Relaxed surfaces of MoTa3S6 (P6322)

Miller indices refer to the conventional cell with roughly a = 5.7 Å, c = 12.4 Å. A slab's termination, or an adsorbate's site, needn't be the most stable one. Unless it was free, the lattice is the bulk crystal's, which may come from another functional.

A (0001) slab (4 Mo, 24 S and 12 Ta atoms), relaxed in r2SCAN:
40
Lattice="5.7552 0 0 0 9.9865 0 0 0 27.2358" pbc="T T F"
Mo 2.864 8.317 7.553
S 1.892 0.056 8.973
S 4.803 1.679 8.976
S 1.917 3.335 8.984
S 4.79 4.973 8.972
S 1.908 6.594 8.974
S 4.848 8.332 8.957
Ta 5.739 0.022 10.546
Ta 2.897 1.69 10.533
Ta 0.002 3.33 10.545
Ta 5.734 6.634 10.524
Ta 2.897 4.97 10.55
Ta 2.873 8.322 10.554
S 1.912 0.001 12.094
S 4.813 1.672 12.123
S 1.91 3.34 12.12
S 4.796 4.975 12.123
S 1.926 6.649 12.09
S 4.792 8.329 12.095
Mo 2.876 1.667 13.622
Mo 0.001 6.66 13.616
S 0.951 1.656 15.147
S 3.84 3.336 15.142
S 0.965 4.994 15.143
S 3.819 6.665 15.114
S 0.967 8.333 15.118
S 3.837 9.968 15.114
Ta 2.899 1.64 16.714
Ta 0.004 3.329 16.683
Ta 2.894 5.015 16.692
Ta 5.736 6.683 16.705
Ta 2.876 8.323 16.692
Ta 5.735 9.963 16.687
S 0.969 1.601 18.263
S 3.785 3.339 18.281
S 0.985 5.049 18.264
S 3.83 6.672 18.262
S 0.96 8.328 18.253
S 3.842 9.966 18.266
Mo 0.013 3.323 19.685

A (0001) slab with H added as an adsorbate (1 H, 8 Mo, 48 S and 24 Ta atoms, net moment 1.2 μB), relaxed in r2SCAN with the first 42 atoms held:
81
Lattice="-11.5103 0 0 -5.7552 -9.9865 0 0 0 27.2358" pbc="T T F"
Mo -8.646 -1.67 6.303
Mo -2.891 -1.67 6.303
S -15.373 -9.93 7.723
S -9.618 -9.93 7.723
S -12.463 -8.308 7.726
S -6.708 -8.308 7.726
S -9.593 -6.652 7.734
S -3.838 -6.652 7.734
S -12.475 -5.014 7.722
S -6.72 -5.014 7.722
S -9.602 -3.392 7.724
S -3.847 -3.392 7.724
S -12.418 -1.654 7.707
S -6.662 -1.654 7.707
Ta -11.527 -9.964 9.296
Ta -5.772 -9.964 9.296
Ta -14.369 -8.297 9.283
Ta -8.613 -8.297 9.283
Ta -11.509 -6.656 9.295
Ta -5.753 -6.656 9.295
Ta -14.368 -5.016 9.3
Ta -8.613 -5.016 9.3
Ta -11.532 -3.353 9.274
Ta -5.777 -3.353 9.274
Ta -8.637 -1.664 9.304
Ta -2.882 -1.664 9.304
S -9.584 -3.337 10.84
S -3.829 -3.337 10.84
S -6.718 -1.657 10.845
S -0.963 -1.657 10.845
S -9.598 0.001 10.844
S -3.843 0.001 10.844
S -12.452 -8.315 10.873
S -6.697 -8.315 10.873
S -9.6 -6.647 10.87
S -3.845 -6.647 10.87
S -12.469 -5.012 10.873
S -6.714 -5.012 10.873
Mo -14.39 -8.32 12.372
Mo -8.635 -8.32 12.372
Mo -11.509 -3.326 12.366
Mo -5.754 -3.326 12.366
S -10.555 -8.33 13.902
S -4.804 -8.337 13.889
S -13.418 -6.646 13.882
S -7.674 -6.644 13.879
S -10.541 -4.988 13.895
S -4.788 -4.981 13.89
S -7.69 -3.315 13.871
S -1.933 -3.317 13.868
S -10.548 -1.651 13.876
S -4.793 -1.654 13.876
S -7.672 -0.014 13.869
S -1.922 -0.018 13.871
Ta -11.5 -6.653 15.435
Ta -5.759 -6.656 15.404
Ta -14.363 -4.98 15.439
Ta -8.61 -4.974 15.443
Ta -5.775 -0.018 15.445
Ta -0.029 -0.017 15.446
Ta -14.363 -8.329 15.46
Ta -8.603 -8.334 15.465
Ta -11.53 -3.304 15.461
Ta -5.783 -3.303 15.464
Ta -8.636 -1.653 15.45
Ta -2.882 -1.665 15.452
S -10.534 -8.374 17.015
S -16.3 -8.347 17.005
S -13.475 -6.644 17.026
S -7.685 -6.644 17.035
S -4.773 -4.974 17.004
S -10.516 -4.94 17.019
S -7.686 -3.31 17.017
S -1.926 -3.319 17.017
S -10.553 -1.653 17.007
S -4.798 -1.658 17.01
S -7.672 -0.008 17.019
S -1.919 -0.017 17.021
Mo -11.496 -6.66 18.441
Mo -5.587 -6.661 18.458
H -4.479 -6.676 19.797

A (0001) slab with H added as an adsorbate (1 H, 8 Mo, 48 S and 24 Ta atoms, net moment 1.2 μB), relaxed in r2SCAN with the first 42 atoms held:
81
Lattice="-11.5103 0 0 -5.7552 -9.9865 0 0 0 27.2358" pbc="T T F"
Mo -8.646 -1.67 6.303
Mo -2.891 -1.67 6.303
S -15.373 -9.93 7.723
S -9.618 -9.93 7.723
S -12.463 -8.308 7.726
S -6.708 -8.308 7.726
S -9.593 -6.652 7.734
S -3.838 -6.652 7.734
S -12.475 -5.014 7.722
S -6.72 -5.014 7.722
S -9.602 -3.392 7.724
S -3.847 -3.392 7.724
S -12.418 -1.654 7.707
S -6.662 -1.654 7.707
Ta -11.527 -9.964 9.296
Ta -5.772 -9.964 9.296
Ta -14.369 -8.297 9.283
Ta -8.613 -8.297 9.283
Ta -11.509 -6.656 9.295
Ta -5.753 -6.656 9.295
Ta -14.368 -5.016 9.3
Ta -8.613 -5.016 9.3
Ta -11.532 -3.353 9.274
Ta -5.777 -3.353 9.274
Ta -8.637 -1.664 9.304
Ta -2.882 -1.664 9.304
S -9.584 -3.337 10.84
S -3.829 -3.337 10.84
S -6.718 -1.657 10.845
S -0.963 -1.657 10.845
S -9.598 0.001 10.844
S -3.843 0.001 10.844
S -12.452 -8.315 10.873
S -6.697 -8.315 10.873
S -9.6 -6.647 10.87
S -3.845 -6.647 10.87
S -12.469 -5.012 10.873
S -6.714 -5.012 10.873
Mo -14.39 -8.32 12.372
Mo -8.635 -8.32 12.372
Mo -11.509 -3.326 12.366
Mo -5.754 -3.326 12.366
S -16.31 -8.334 13.905
S -10.555 -8.34 13.896
S -7.665 -6.653 13.9
S -13.434 -6.649 13.889
S -10.542 -4.996 13.883
S -4.791 -4.99 13.903
S -7.691 -3.327 13.867
S -1.936 -3.318 13.87
S -10.546 -1.658 13.874
S -4.789 -1.655 13.873
S -7.677 -0.022 13.864
S -1.918 -0.013 13.873
Ta -11.507 -6.657 15.409
Ta -5.743 -6.663 15.446
Ta -14.365 -4.963 15.446
Ta -8.623 -4.978 15.444
Ta -8.635 -1.67 15.446
Ta -5.785 -0.027 15.444
Ta -0.017 -0.027 15.446
Ta -14.358 -8.354 15.471
Ta -8.608 -8.337 15.473
Ta -11.529 -3.314 15.456
Ta -5.777 -3.302 15.462
Ta -2.882 -1.659 15.451
S -16.289 -8.392 17.022
S -10.56 -8.364 17.007
S -13.456 -6.65 17.028
S -7.717 -6.644 17.038
S -10.544 -4.969 17.018
S -4.767 -4.935 17.02
S -7.686 -3.322 17.016
S -1.923 -3.309 17.016
S -10.551 -1.669 17.006
S -4.799 -1.659 17.011
S -7.672 -0.029 17.02
S -1.913 -0.019 17.022
Mo -5.73 -6.669 18.448
Mo -11.562 -6.773 18.453
H -12.127 -7.666 19.832
